Relaxed crystal structures

CdIn2Te4 (I-4), relaxed in HSE06:
{"group": "I-4", "cell": {"a": 6.37, "c": 12.566}, "sites": [["Cd", "2a", 0, 0, 0], ["In", "2b", 0, 0, 0.5], ["In", "2c", 0, 0.5, 0.25], ["Te", "8g", 0.2717, 0.2344, 0.1358]]}

CdInGaTe4 (I-4), relaxed in HSE06:
{"group": "I-4", "cell": {"a": 6.244, "c": 12.332}, "sites": [["Cd", "2a", 0, 0, 0], ["Ga", "2b", 0, 0, 0.5], ["In", "2c", 0, 0.5, 0.25], ["Te", "8g", 0.2868, 0.2432, 0.1315]]}

CdInGaTe4 (I-4), relaxed in HSE06:
{"group": "I-4", "cell": {"a": 6.382, "c": 12.056}, "sites": [["Cd", "2a", 0, 0, 0], ["In", "2b", 0, 0, 0.5], ["Ga", "2c", 0, 0.5, 0.25], ["Te", "8g", 0.2566, 0.2488, 0.1413]]}

CdInGaTe4 (I-4), relaxed in HSE06:
{"group": "I-4", "cell": {"a": 6.142, "c": 12.715}, "sites": [["In", "2a", 0, 0, 0], ["Ga", "2b", 0, 0, 0.5], ["Cd", "2c", 0, 0.5, 0.25], ["Te", "8g", 0.2876, 0.2375, 0.1295]]}

CdInAlTe4 (I-4), relaxed in HSE06:
{"group": "I-4", "cell": {"a": 6.138, "c": 12.766}, "sites": [["In", "2a", 0, 0, 0], ["Al", "2b", 0, 0, 0.5], ["Cd", "2c", 0, 0.5, 0.25], ["Te", "8g", 0.2871, 0.2391, 0.1286]]}

ZnInAlTe4 (I-4), relaxed in HSE06:
{"group": "I-4", "cell": {"a": 6.095, "c": 12.292}, "sites": [["In", "2a", 0, 0, 0], ["Al", "2b", 0, 0, 0.5], ["Zn", "2c", 0, 0.5, 0.25], ["Te", "8g", 0.2761, 0.2497, 0.135]]}
